Relaxed structures from a DFT study of the etch step (*N)2SiF2 + HF(g) + NH3(g) → (*N)SiF3 + *NH + NH3(g) (HF breaking the Si-N back bond, with NH3 as the proton's relay; once the site has reacted with 1 HF; the site also has a dative bond to *NH2) on β-Si3N4(0001) with 6.0 OH and 6.0 NH per nm²

They can include metastable forms, forms that only their symmetry keeps from distorting, and reference structures, such as a clean host or a free molecule. Many lattices were held, and may come from another functional. Learned potentials proposed many of the starting structures, and made any amorphous part.

A slab (3 F, 40 H, 61 N, 8 O and 45 Si atoms), relaxed in r2SCAN+rVV10 with the first 60 atoms held:
157
Lattice="13.1581 0 0 -6.5791 11.3953 0 0 0 25" pbc="T T F"
H 10.907 0.976 6
H 6.859 1.361 6
H 1.971 1.461 6
H 4.328 4.775 6
H 0.28 5.159 6
H 8.55 5.26 6
H -2.251 8.573 6
H 6.859 8.958 6
H 1.971 9.058 6
H 4.546 1.866 6.36
H -0.657 2.727 6.36
H 9.269 3.005 6.359
H -2.033 5.664 6.36
H 5.922 6.525 6.36
H 2.689 6.803 6.359
H 4.546 9.463 6.36
H -0.657 10.323 6.36
H -3.89 10.602 6.359
N 8.772 0 7.197
Si 10.487 0.212 7.197
Si 7.731 1.379 7.197
Si 1.52 2.207 7.197
N -0.203 2.392 7.197
N 4.609 2.426 7.197
N 8.752 2.779 7.197
N 2.193 3.798 7.197
Si 3.908 4.011 7.197
Si 1.152 5.177 7.197
Si 8.099 6.006 7.197
N -1.97 6.225 7.197
N 6.376 6.191 7.197
N 2.173 6.577 7.197
N -4.386 7.597 7.197
Si -2.672 7.809 7.197
Si 7.731 8.975 7.197
Si 1.52 9.804 7.197
N -0.203 9.989 7.197
N 4.609 10.023 7.197
N -4.406 10.375 7.197
N 4.386 0 8.649
N 10.985 1.02 8.649
N 1.97 1.372 8.649
N 6.783 1.406 8.649
Si 5.059 1.591 8.649
Si -1.152 2.42 8.649
Si 9.251 3.586 8.649
N -2.193 3.799 8.649
N 4.406 4.818 8.649
N 0.203 5.205 8.649
N 8.549 5.171 8.649
Si -1.52 5.389 8.649
Si 5.427 6.218 8.649
Si 2.672 7.384 8.649
N 4.386 7.597 8.649
N -2.173 8.617 8.649
N 1.97 8.969 8.649
N 6.782 9.003 8.649
Si 5.059 9.188 8.649
Si -1.152 10.017 8.649
Si -3.908 11.183 8.649
Si 10.491 0.193 10.089
Si 7.749 1.374 10.086
Si 1.511 2.187 10.148
N -0.22 2.402 10.09
N 4.622 2.418 10.093
N 8.765 2.784 10.092
N 2.193 3.783 10.129
Si 3.908 4.001 10.094
Si 1.165 5.173 10.096
Si 8.083 6.012 10.094
N -1.947 6.217 10.101
N 6.361 6.191 10.093
N 2.176 6.584 10.097
N -4.377 7.595 10.115
Si -2.66 7.802 10.1
Si 7.744 8.984 10.099
Si 1.499 9.793 10.103
N -0.223 9.997 10.1
N 4.62 10.01 10.1
N -4.397 10.394 10.107
N 2.2 11.38 10.114
N 10.963 1.024 11.544
N 6.818 1.389 11.531
Si 5.104 1.607 11.55
Si -1.211 2.432 11.486
Si 9.227 3.609 11.549
N 4.381 4.828 11.529
N 8.514 5.172 11.542
N -2.159 8.602 11.55
N 6.794 8.959 11.537
N 1.895 1.366 11.631
N 10.948 3.821 11.64
N 0.229 5.169 11.558
Si -1.49 5.4 11.562
Si 5.412 6.209 11.552
Si 2.666 7.386 11.565
N 4.382 7.594 11.647
N 1.931 8.952 11.555
Si 5.083 9.176 11.555
Si -1.175 10.026 11.562
Si -3.933 11.206 11.59
N 4.38 0.026 11.665
N -0.218 2.437 12.943
N 4.764 2.562 12.933
N 4.589 10.069 12.914
N -4.455 10.288 12.94
Si 10.453 0.19 12.981
Si 7.736 1.343 12.997
N 8.757 2.723 12.951
Si 3.913 4.037 13.002
Si 1.189 5.099 13.019
Si 8.11 6.005 13.012
N 6.408 6.203 12.962
N -1.998 6.253 12.971
N 2.185 6.492 12.965
Si -2.694 7.832 13.013
Si 7.7 8.921 13.014
Si 1.534 9.786 13.026
N -0.174 10.024 12.97
N 8.78 7.575 13.143
N 2.186 11.375 13.137
N 2.221 3.729 13.195
Si 1.636 2.091 13.274
H -0.411 3.286 13.494
H -0.655 1.738 13.566
H 4.372 1.93 13.628
H 9.518 2.667 13.627
H -2.482 5.632 13.622
H 2.952 6.432 13.639
H 6.108 6.926 13.62
H -0.462 10.758 13.619
H -3.838 10.426 13.729
H 4.822 9.594 13.781
F 2.915 1.191 13.926
H 8.419 4.219 14.236
H 5.252 5.234 14.241
H -0.56 5.702 14.188
O 6.638 8.83 14.242
H -1.288 9.026 14.157
O 10.994 1.099 14.255
O 6.789 1.319 14.332
H 6.133 2.035 14.284
O 4.334 4.921 14.314
O 0.157 5.047 14.289
O 8.635 5.163 14.313
H 1.832 8.014 14.281
O -2.194 8.691 14.321
O 1.993 8.968 14.354
F 0.986 1.792 14.782
H 10.963 0.703 15.132
H 6.928 9.059 15.172
H 2.785 0.129 15.733
H -3.033 10.047 15.775
N -3.668 10.67 16.276
H -4.857 10.05 16.457
F 7.356 9.532 16.558
H -3.24 10.916 17.162

A slab (3 F, 40 H, 61 N, 8 O and 45 Si atoms), relaxed in r2SCAN+rVV10 with the first 60 atoms held:
157
Lattice="13.1581 0 0 -6.5791 11.3953 0 0 0 25" pbc="T T F"
H 10.907 0.976 6
H 6.859 1.361 6
H 1.971 1.461 6
H 4.328 4.775 6
H 0.28 5.159 6
H 8.55 5.26 6
H -2.251 8.573 6
H 6.859 8.958 6
H 1.971 9.058 6
H 4.546 1.866 6.36
H -0.657 2.727 6.36
H 9.269 3.005 6.359
H -2.033 5.664 6.36
H 5.922 6.525 6.36
H 2.689 6.803 6.359
H 4.546 9.463 6.36
H -0.657 10.323 6.36
H -3.89 10.602 6.359
N 8.772 0 7.197
Si 10.487 0.212 7.197
Si 7.731 1.379 7.197
Si 1.52 2.207 7.197
N -0.203 2.392 7.197
N 4.609 2.426 7.197
N 8.752 2.779 7.197
N 2.193 3.798 7.197
Si 3.908 4.011 7.197
Si 1.152 5.177 7.197
Si 8.099 6.006 7.197
N -1.97 6.225 7.197
N 6.376 6.191 7.197
N 2.173 6.577 7.197
N -4.386 7.597 7.197
Si -2.672 7.809 7.197
Si 7.731 8.975 7.197
Si 1.52 9.804 7.197
N -0.203 9.989 7.197
N 4.609 10.023 7.197
N -4.406 10.375 7.197
N 4.386 0 8.649
N 10.985 1.02 8.649
N 1.97 1.372 8.649
N 6.783 1.406 8.649
Si 5.059 1.591 8.649
Si -1.152 2.42 8.649
Si 9.251 3.586 8.649
N -2.193 3.799 8.649
N 4.406 4.818 8.649
N 0.203 5.205 8.649
N 8.549 5.171 8.649
Si -1.52 5.389 8.649
Si 5.427 6.218 8.649
Si 2.672 7.384 8.649
N 4.386 7.597 8.649
N -2.173 8.617 8.649
N 1.97 8.969 8.649
N 6.782 9.003 8.649
Si 5.059 9.188 8.649
Si -1.152 10.017 8.649
Si -3.908 11.183 8.649
Si 10.493 0.188 10.092
Si 7.748 1.377 10.089
Si 1.514 2.192 10.142
N -0.216 2.406 10.087
N 4.625 2.418 10.096
N 8.77 2.782 10.094
N 2.195 3.787 10.122
Si 3.91 3.999 10.093
Si 1.163 5.174 10.094
Si 8.083 6.013 10.095
N -1.955 6.215 10.099
N 6.359 6.195 10.095
N 2.175 6.585 10.096
N -4.382 7.598 10.118
Si -2.663 7.803 10.103
Si 7.745 8.994 10.098
Si 1.496 9.798 10.099
N -0.226 9.997 10.104
N 4.617 10.003 10.098
N -4.396 10.401 10.111
N 2.2 11.384 10.115
N 11.004 0.989 11.549
N 6.821 1.399 11.538
Si -1.202 2.419 11.488
N 4.387 4.823 11.529
N 8.512 5.168 11.543
N 1.932 8.959 11.549
N 6.791 8.985 11.536
N 1.9 1.384 11.625
Si 5.104 1.604 11.557
Si 9.232 3.605 11.552
N 10.954 3.808 11.637
N 0.224 5.18 11.553
Si -1.497 5.395 11.559
Si 5.411 6.206 11.553
Si 2.658 7.39 11.56
N -2.166 8.599 11.554
Si 5.081 9.168 11.552
Si -1.181 10.02 11.57
Si -3.931 11.218 11.599
N 4.383 0.027 11.666
N 4.376 7.592 11.656
N 4.73 2.543 12.945
N -4.452 10.3 12.942
Si 10.478 0.201 13.011
Si 7.747 1.342 13.003
N -0.216 2.422 12.956
N 8.776 2.716 12.955
Si 3.91 4.037 13
Si 1.176 5.122 13.014
Si 8.106 6.001 13.015
N -2.014 6.244 12.962
N 6.403 6.206 12.963
N 2.175 6.514 12.969
Si -2.699 7.83 13.025
Si 7.721 8.931 13.011
Si 1.525 9.803 13.01
N -0.173 10.018 12.972
N 4.562 10.015 12.962
N 8.765 7.573 13.146
N 2.202 11.375 13.13
N 2.215 3.761 13.17
Si 1.621 2.138 13.257
H -0.41 3.28 13.496
H -0.715 1.741 13.58
H 4.341 1.912 13.641
H 9.541 2.65 13.626
H -2.488 5.623 13.62
H 2.955 6.42 13.624
H 6.107 6.932 13.619
H 4.056 9.384 13.586
H -0.485 10.716 13.649
H -3.937 10.494 13.795
F 2.808 1.194 13.939
H 8.428 4.209 14.23
H 5.25 5.231 14.242
H -0.575 5.707 14.189
H 1.87 8.024 14.243
H 5.987 9.521 14.167
O 11.05 1.067 14.261
O 6.803 1.311 14.336
H 6.135 2.013 14.313
O 4.327 4.93 14.307
O 0.148 5.059 14.285
O 8.626 5.156 14.313
O -2.226 8.651 14.346
O 6.708 8.877 14.297
H -1.314 8.974 14.273
O 2.064 8.975 14.316
F 0.99 2.038 14.864
H 11.259 0.533 15.154
H 1.353 0.797 15.751
F -5.189 11.381 16.245
H 6.076 10.986 16.426
N 5.065 11.135 16.404
H 4.608 10.232 16.482
H 11.402 0.265 17.238

A slab (3 F, 40 H, 61 N, 8 O and 45 Si atoms), relaxed in r2SCAN+rVV10 with the first 60 atoms held:
157
Lattice="13.1581 0 0 -6.5791 11.3953 0 0 0 25" pbc="T T F"
H 10.907 0.976 6
H 6.859 1.361 6
H 1.971 1.461 6
H 4.328 4.775 6
H 0.28 5.159 6
H 8.55 5.26 6
H -2.251 8.573 6
H 6.859 8.958 6
H 1.971 9.058 6
H 4.546 1.866 6.36
H -0.657 2.727 6.36
H 9.269 3.005 6.359
H -2.033 5.664 6.36
H 5.922 6.525 6.36
H 2.689 6.803 6.359
H 4.546 9.463 6.36
H -0.657 10.323 6.36
H -3.89 10.602 6.359
N 8.772 0 7.197
Si 10.487 0.212 7.197
Si 7.731 1.379 7.197
Si 1.52 2.207 7.197
N -0.203 2.392 7.197
N 4.609 2.426 7.197
N 8.752 2.779 7.197
N 2.193 3.798 7.197
Si 3.908 4.011 7.197
Si 1.152 5.177 7.197
Si 8.099 6.006 7.197
N -1.97 6.225 7.197
N 6.376 6.191 7.197
N 2.173 6.577 7.197
N -4.386 7.597 7.197
Si -2.672 7.809 7.197
Si 7.731 8.975 7.197
Si 1.52 9.804 7.197
N -0.203 9.989 7.197
N 4.609 10.023 7.197
N -4.406 10.375 7.197
N 4.386 0 8.649
N 10.985 1.02 8.649
N 1.97 1.372 8.649
N 6.783 1.406 8.649
Si 5.059 1.591 8.649
Si -1.152 2.42 8.649
Si 9.251 3.586 8.649
N -2.193 3.799 8.649
N 4.406 4.818 8.649
N 0.203 5.205 8.649
N 8.549 5.171 8.649
Si -1.52 5.389 8.649
Si 5.427 6.218 8.649
Si 2.672 7.384 8.649
N 4.386 7.597 8.649
N -2.173 8.617 8.649
N 1.97 8.969 8.649
N 6.782 9.003 8.649
Si 5.059 9.188 8.649
Si -1.152 10.017 8.649
Si -3.908 11.183 8.649
Si 10.49 0.193 10.088
Si 7.748 1.375 10.087
Si 1.512 2.188 10.146
N -0.219 2.402 10.09
N 4.622 2.418 10.094
N 8.765 2.784 10.092
N 2.194 3.784 10.128
Si 3.909 4.001 10.094
Si 1.165 5.174 10.096
Si 8.084 6.013 10.093
N -1.949 6.216 10.101
N 6.361 6.191 10.093
N 2.176 6.585 10.098
N -4.378 7.595 10.112
Si -2.661 7.802 10.1
Si 7.744 8.986 10.1
Si 1.498 9.794 10.103
N -0.224 9.997 10.1
N 4.619 10.01 10.1
N -4.399 10.397 10.109
N 2.198 11.381 10.116
N 10.962 1.024 11.543
N 6.817 1.393 11.531
Si 5.101 1.604 11.55
Si -1.212 2.429 11.485
Si 9.228 3.608 11.549
N 4.385 4.827 11.529
N 8.514 5.171 11.541
N -2.161 8.601 11.549
N 6.795 8.961 11.538
N 1.898 1.37 11.629
N 10.95 3.818 11.643
N 0.228 5.17 11.557
Si -1.491 5.4 11.562
Si 5.413 6.21 11.552
Si 2.667 7.39 11.565
N 4.382 7.594 11.647
N 1.934 8.956 11.555
Si 5.084 9.176 11.555
Si -1.176 10.022 11.563
Si -3.933 11.207 11.596
N 4.38 0.024 11.666
N -0.216 2.426 12.946
N 4.75 2.553 12.935
N 4.595 10.071 12.915
N -4.453 10.29 12.948
Si 10.451 0.188 12.978
Si 7.734 1.343 12.997
N 8.757 2.722 12.951
Si 3.915 4.039 13
Si 1.186 5.108 13.017
Si 8.11 6.005 13.011
N 6.406 6.202 12.963
N -1.995 6.253 12.971
N 2.182 6.5 12.967
Si -2.692 7.833 13.017
Si 7.705 8.921 13.014
Si 1.533 9.787 13.026
N -0.171 10.022 12.964
N 8.779 7.573 13.136
N 2.186 11.376 13.14
N 2.221 3.741 13.188
Si 1.636 2.109 13.265
H -0.413 3.274 13.499
H -0.65 1.724 13.568
H 4.353 1.92 13.626
H 9.522 2.662 13.621
H -2.483 5.633 13.621
H 2.949 6.438 13.639
H 6.111 6.931 13.617
H -0.474 10.736 13.628
H -3.831 10.405 13.74
H 4.856 9.609 13.782
F 2.878 1.19 13.932
H 8.42 4.216 14.227
H 5.253 5.238 14.235
H -0.566 5.698 14.182
O 6.644 8.838 14.246
H -1.303 9.003 14.214
O 10.994 1.095 14.256
O 6.787 1.326 14.332
H 6.124 2.035 14.273
O 4.337 4.919 14.314
O 0.155 5.048 14.288
O 8.632 5.16 14.312
H 1.828 8.019 14.282
O -2.217 8.685 14.328
O 1.992 8.972 14.357
F 0.989 1.889 14.815
H 10.85 0.734 15.136
H 6.982 8.996 15.176
H 1.954 0.679 15.977
H -3.323 11.116 16.285
F 7.478 9.371 16.57
H -5.046 10.253 16.584
N -4.261 11.346 16.596
H 2.387 0.333 17.532

A slab (3 F, 40 H, 61 N, 8 O and 45 Si atoms), relaxed in r2SCAN+rVV10 with the first 60 atoms held:
157
Lattice="13.1581 0 0 -6.5791 11.3953 0 0 0 25" pbc="T T F"
H 10.907 0.976 6
H 6.859 1.361 6
H 1.971 1.461 6
H 4.328 4.775 6
H 0.28 5.159 6
H 8.55 5.26 6
H -2.251 8.573 6
H 6.859 8.958 6
H 1.971 9.058 6
H 4.546 1.866 6.36
H -0.657 2.727 6.36
H 9.269 3.005 6.359
H -2.033 5.664 6.36
H 5.922 6.525 6.36
H 2.689 6.803 6.359
H 4.546 9.463 6.36
H -0.657 10.323 6.36
H -3.89 10.602 6.359
N 8.772 0 7.197
Si 10.487 0.212 7.197
Si 7.731 1.379 7.197
Si 1.52 2.207 7.197
N -0.203 2.392 7.197
N 4.609 2.426 7.197
N 8.752 2.779 7.197
N 2.193 3.798 7.197
Si 3.908 4.011 7.197
Si 1.152 5.177 7.197
Si 8.099 6.006 7.197
N -1.97 6.225 7.197
N 6.376 6.191 7.197
N 2.173 6.577 7.197
N -4.386 7.597 7.197
Si -2.672 7.809 7.197
Si 7.731 8.975 7.197
Si 1.52 9.804 7.197
N -0.203 9.989 7.197
N 4.609 10.023 7.197
N -4.406 10.375 7.197
N 4.386 0 8.649
N 10.985 1.02 8.649
N 1.97 1.372 8.649
N 6.783 1.406 8.649
Si 5.059 1.591 8.649
Si -1.152 2.42 8.649
Si 9.251 3.586 8.649
N -2.193 3.799 8.649
N 4.406 4.818 8.649
N 0.203 5.205 8.649
N 8.549 5.171 8.649
Si -1.52 5.389 8.649
Si 5.427 6.218 8.649
Si 2.672 7.384 8.649
N 4.386 7.597 8.649
N -2.173 8.617 8.649
N 1.97 8.969 8.649
N 6.782 9.003 8.649
Si 5.059 9.188 8.649
Si -1.152 10.017 8.649
Si -3.908 11.183 8.649
Si 10.489 0.185 10.089
Si 7.749 1.381 10.09
Si 1.517 2.192 10.141
N -0.214 2.4 10.086
N 4.623 2.414 10.097
N 8.772 2.784 10.097
N 2.2 3.786 10.118
Si 3.915 3.998 10.092
Si 1.166 5.17 10.094
Si 8.086 6.012 10.097
N -1.95 6.218 10.103
N 6.362 6.197 10.093
N 2.174 6.584 10.099
N -4.383 7.597 10.109
Si -2.666 7.805 10.099
Si 7.742 8.99 10.1
Si 1.495 9.798 10.1
N -0.227 9.999 10.102
N 4.617 10.003 10.098
N -4.407 10.405 10.107
N 2.196 11.383 10.112
N 10.984 0.995 11.543
N 6.818 1.403 11.538
Si -1.209 2.412 11.477
N 4.405 4.819 11.526
N 8.519 5.169 11.545
N -2.191 8.622 11.54
N 1.926 8.959 11.549
N 6.789 8.982 11.54
N 1.906 1.388 11.63
Si 5.102 1.598 11.554
Si 9.24 3.609 11.558
N -2.194 3.809 11.641
N 0.229 5.153 11.557
Si -1.492 5.404 11.568
Si 5.42 6.213 11.553
Si 2.657 7.395 11.563
Si 5.077 9.171 11.558
Si -1.183 10.02 11.564
Si -3.939 11.218 11.59
N 4.375 0.024 11.673
N 4.375 7.589 11.657
N -0.217 2.393 12.948
N 4.715 2.525 12.948
N -1.957 6.299 12.933
N 4.563 10.034 12.932
N -4.457 10.302 12.945
Si 10.466 0.191 13.001
Si 7.745 1.347 13.005
N 8.775 2.718 12.957
Si 3.93 4.037 12.99
Si 1.182 5.119 12.999
Si 8.125 6.001 13.021
N 6.414 6.209 12.96
N 2.164 6.516 12.974
Si -2.697 7.83 13.008
Si 7.709 8.926 13.013
Si 1.526 9.799 13.017
N -0.178 10.017 12.967
N 2.238 3.768 13.14
N 8.771 7.578 13.122
N 2.191 11.379 13.133
Si 1.617 2.162 13.253
H -0.438 3.254 13.469
H -0.716 1.71 13.567
H 4.309 1.894 13.633
H 2.942 6.437 13.632
H 6.113 6.924 13.625
H -0.482 10.726 13.635
H 9.52 2.683 13.652
H 4.294 9.431 13.705
H -3.767 10.354 13.686
H -1.924 5.778 13.803
F 2.748 1.176 13.985
H 5.259 5.235 14.236
O 11.045 1.049 14.272
O 6.786 1.33 14.33
H 6.112 2.026 14.264
H 8.387 4.225 14.272
O 4.342 4.916 14.309
O 0.143 5 14.281
O 8.595 5.17 14.342
H 1.816 8.026 14.258
O -2.261 8.691 14.333
H -1.336 8.984 14.262
O 2.022 8.972 14.332
O 6.784 8.816 14.35
H 6.255 9.571 14.687
F 1.021 2.232 14.887
H 11.471 0.457 14.967
H 0.518 4.48 15.004
F 5.692 10.793 15.717
H 1.728 0.629 15.77
H -4.596 10.386 15.973
H -6.26 11.011 16.069
N -5.134 11.189 16.292
H -4.965 11.33 17.282

A slab (3 F, 37 H, 60 N, 8 O and 45 Si atoms), relaxed in r2SCAN+rVV10 with the first 60 atoms held:
153
Lattice="13.1581 0 0 -6.5791 11.3953 0 0 0 25" pbc="T T F"
H 10.907 0.976 6
H 6.859 1.361 6
H 1.971 1.461 6
H 4.328 4.775 6
H 0.28 5.159 6
H 8.55 5.26 6
H -2.251 8.573 6
H 6.859 8.958 6
H 1.971 9.058 6
H 4.546 1.866 6.36
H -0.657 2.727 6.36
H 9.269 3.005 6.359
H -2.033 5.664 6.36
H 5.922 6.525 6.36
H 2.689 6.803 6.359
H 4.546 9.463 6.36
H -0.657 10.323 6.36
H -3.89 10.602 6.359
N 8.772 0 7.197
Si 10.487 0.212 7.197
Si 7.731 1.379 7.197
Si 1.52 2.207 7.197
N -0.203 2.392 7.197
N 4.609 2.426 7.197
N 8.752 2.779 7.197
N 2.193 3.798 7.197
Si 3.908 4.011 7.197
Si 1.152 5.177 7.197
Si 8.099 6.006 7.197
N -1.97 6.225 7.197
N 6.376 6.191 7.197
N 2.173 6.577 7.197
N -4.386 7.597 7.197
Si -2.672 7.809 7.197
Si 7.731 8.975 7.197
Si 1.52 9.804 7.197
N -0.203 9.989 7.197
N 4.609 10.023 7.197
N -4.406 10.375 7.197
N 4.386 0 8.649
N 10.985 1.02 8.649
N 1.97 1.372 8.649
N 6.783 1.406 8.649
Si 5.059 1.591 8.649
Si -1.152 2.42 8.649
Si 9.251 3.586 8.649
N -2.193 3.799 8.649
N 4.406 4.818 8.649
N 0.203 5.205 8.649
N 8.549 5.171 8.649
Si -1.52 5.389 8.649
Si 5.427 6.218 8.649
Si 2.672 7.384 8.649
N 4.386 7.597 8.649
N -2.173 8.617 8.649
N 1.97 8.969 8.649
N 6.782 9.003 8.649
Si 5.059 9.188 8.649
Si -1.152 10.017 8.649
Si -3.908 11.183 8.649
N 8.766 0.003 10.117
Si 10.485 0.2 10.094
Si 7.737 1.395 10.096
Si 1.502 2.214 10.094
N -0.223 2.402 10.096
N 4.628 2.42 10.093
N 8.767 2.792 10.099
Si 3.914 3.998 10.108
Si 1.16 5.191 10.114
Si 8.084 6.003 10.097
N -1.945 6.206 10.108
N 6.356 6.183 10.098
N 2.184 6.593 10.096
N -4.381 7.587 10.117
Si -2.659 7.791 10.101
Si 7.747 8.979 10.094
Si 1.502 9.81 10.093
N -0.221 9.991 10.1
N 4.616 10.012 10.097
N -4.377 10.366 10.092
N 2.194 3.803 10.165
N 2.009 1.335 11.447
N 10.974 1 11.549
N 6.792 1.436 11.546
N 8.529 5.173 11.545
Si 2.677 7.417 11.544
N 1.948 8.981 11.541
N 6.807 9.016 11.543
Si 5.066 1.583 11.551
Si -1.158 2.401 11.562
Si 9.253 3.606 11.559
N 4.396 4.804 11.573
N 0.243 5.213 11.59
Si -1.488 5.38 11.576
Si 5.414 6.216 11.558
N 4.395 7.611 11.645
N -2.159 8.588 11.551
Si 5.094 9.194 11.556
Si -1.159 9.993 11.567
Si -3.899 11.175 11.558
N -2.184 3.797 11.666
N -2.177 11.384 11.67
H 2.048 1.921 12.274
N 4.518 2.443 12.944
N 6.431 6.248 12.946
N 2.219 6.544 12.94
Si 10.455 0.22 12.998
Si 7.72 1.361 13.006
N -0.18 2.372 12.961
N 8.754 2.733 12.963
Si 8.131 6.03 13.004
N -2.026 6.245 12.966
Si -2.689 7.834 13.025
Si 7.737 8.974 13.018
Si 1.535 9.805 13.01
N -0.164 9.995 12.974
N 4.569 10.05 12.961
N -4.441 10.36 12.957
H 0.237 1.464 13.142
Si 3.945 4.057 13.076
Si 1.15 5.211 13.083
N -4.383 7.609 13.14
N 2.177 11.392 13.14
H 4.06 1.789 13.574
H 9.53 2.649 13.62
N 2.254 3.94 13.551
H -2.488 5.623 13.633
H 2.989 6.479 13.605
H 6.13 6.969 13.606
H 4.118 9.416 13.622
H -0.479 10.699 13.642
H -0.716 2.622 13.785
H -3.863 10.51 13.778
H 5.485 5.207 14.128
H 8.437 4.238 14.22
H -0.622 5.91 14.156
O 10.928 1.097 14.314
O 6.747 1.327 14.319
H 6.021 1.97 14.265
O 4.587 4.877 14.327
O 8.63 5.187 14.31
H 1.879 8.046 14.28
O -2.216 8.665 14.342
O 6.75 8.905 14.319
H -1.294 8.963 14.277
O 2.079 8.995 14.321
H 6.057 9.582 14.276
O 0.16 5.361 14.358
F 2.26 1.463 14.589
Si 1.951 2.994 14.929
H 10.484 0.843 15.131
F 0.529 2.99 15.59
F 2.961 3.317 16.092

A slab (3 F, 37 H, 60 N, 8 O and 45 Si atoms), relaxed in r2SCAN+rVV10 with the first 60 atoms held:
153
Lattice="13.1581 0 0 -6.5791 11.3953 0 0 0 25" pbc="T T F"
H 10.907 0.976 6
H 6.859 1.361 6
H 1.971 1.461 6
H 4.328 4.775 6
H 0.28 5.159 6
H 8.55 5.26 6
H -2.251 8.573 6
H 6.859 8.958 6
H 1.971 9.058 6
H 4.546 1.866 6.36
H -0.657 2.727 6.36
H 9.269 3.005 6.359
H -2.033 5.664 6.36
H 5.922 6.525 6.36
H 2.689 6.803 6.359
H 4.546 9.463 6.36
H -0.657 10.323 6.36
H -3.89 10.602 6.359
N 8.772 0 7.197
Si 10.487 0.212 7.197
Si 7.731 1.379 7.197
Si 1.52 2.207 7.197
N -0.203 2.392 7.197
N 4.609 2.426 7.197
N 8.752 2.779 7.197
N 2.193 3.798 7.197
Si 3.908 4.011 7.197
Si 1.152 5.177 7.197
Si 8.099 6.006 7.197
N -1.97 6.225 7.197
N 6.376 6.191 7.197
N 2.173 6.577 7.197
N -4.386 7.597 7.197
Si -2.672 7.809 7.197
Si 7.731 8.975 7.197
Si 1.52 9.804 7.197
N -0.203 9.989 7.197
N 4.609 10.023 7.197
N -4.406 10.375 7.197
N 4.386 0 8.649
N 10.985 1.02 8.649
N 1.97 1.372 8.649
N 6.783 1.406 8.649
Si 5.059 1.591 8.649
Si -1.152 2.42 8.649
Si 9.251 3.586 8.649
N -2.193 3.799 8.649
N 4.406 4.818 8.649
N 0.203 5.205 8.649
N 8.549 5.171 8.649
Si -1.52 5.389 8.649
Si 5.427 6.218 8.649
Si 2.672 7.384 8.649
N 4.386 7.597 8.649
N -2.173 8.617 8.649
N 1.97 8.969 8.649
N 6.782 9.003 8.649
Si 5.059 9.188 8.649
Si -1.152 10.017 8.649
Si -3.908 11.183 8.649
N 8.766 0.004 10.119
Si 10.487 0.197 10.095
Si 7.737 1.396 10.096
Si 1.503 2.21 10.093
N -0.223 2.4 10.099
N 4.628 2.423 10.096
N 8.768 2.791 10.099
Si 3.909 4 10.109
Si 1.158 5.19 10.11
Si 8.09 6.004 10.096
N -1.945 6.207 10.106
N 6.359 6.176 10.098
N 2.181 6.591 10.094
N -4.381 7.59 10.113
Si -2.661 7.792 10.101
Si 7.745 8.979 10.096
Si 1.501 9.811 10.092
N -0.221 9.995 10.099
N 4.616 10.01 10.098
N -4.377 10.366 10.091
N 2.191 3.801 10.163
N 2.008 1.331 11.447
N 6.79 1.437 11.546
N 8.567 5.184 11.535
Si 2.679 7.419 11.537
N 1.945 8.98 11.54
N 6.806 9.011 11.543
N 10.974 0.997 11.551
Si 5.065 1.583 11.552
Si -1.156 2.396 11.564
Si 9.257 3.608 11.557
N 4.377 4.811 11.579
N 0.236 5.212 11.581
Si -1.496 5.38 11.574
Si 5.425 6.212 11.564
N 4.392 7.604 11.64
N -2.155 8.587 11.55
Si 5.095 9.185 11.558
Si -1.16 9.994 11.567
Si -3.903 11.167 11.561
N -2.178 3.791 11.671
N -2.179 11.386 11.676
H 2.044 1.918 12.271
N 6.455 6.206 12.905
N 2.21 6.549 12.935
Si 10.453 0.212 12.998
Si 7.722 1.363 13.004
N -0.182 2.341 12.977
N 4.518 2.445 12.956
N 8.754 2.732 12.956
Si 8.132 6.023 13
N -2.015 6.243 12.972
Si -2.686 7.833 13.026
Si 7.727 8.949 13.027
Si 1.534 9.805 13.009
N -0.164 9.998 12.973
N 4.568 10.046 12.958
N -4.444 10.342 12.951
H 0.214 1.415 13.122
Si 3.935 4.057 13.062
Si 1.138 5.219 13.065
N -4.373 7.6 13.14
N 2.175 11.391 13.145
N 2.228 3.926 13.507
H 4.044 1.785 13.567
H 9.52 2.67 13.625
H -2.499 5.623 13.624
H 2.984 6.49 13.593
H 4.147 9.41 13.636
H -0.478 10.705 13.638
H -0.757 2.54 13.79
H 5.996 6.43 13.779
H -3.86 10.482 13.77
H 6.015 1.976 14.229
H -0.633 5.887 14.152
O 10.924 1.084 14.323
O 6.744 1.338 14.315
H 8.396 4.254 14.253
O 4.586 4.916 14.309
O 8.641 5.191 14.313
H 1.862 8.04 14.262
O -2.204 8.665 14.34
O 6.769 8.923 14.346
H -1.285 8.968 14.262
O 2.067 8.988 14.323
H 6.093 9.614 14.311
O 0.165 5.356 14.354
F 2.216 1.442 14.58
Si 1.885 2.974 14.861
H 10.45 0.841 15.126
H 4.218 4.684 15.17
F 0.509 2.988 15.607
F 2.951 3.347 15.993
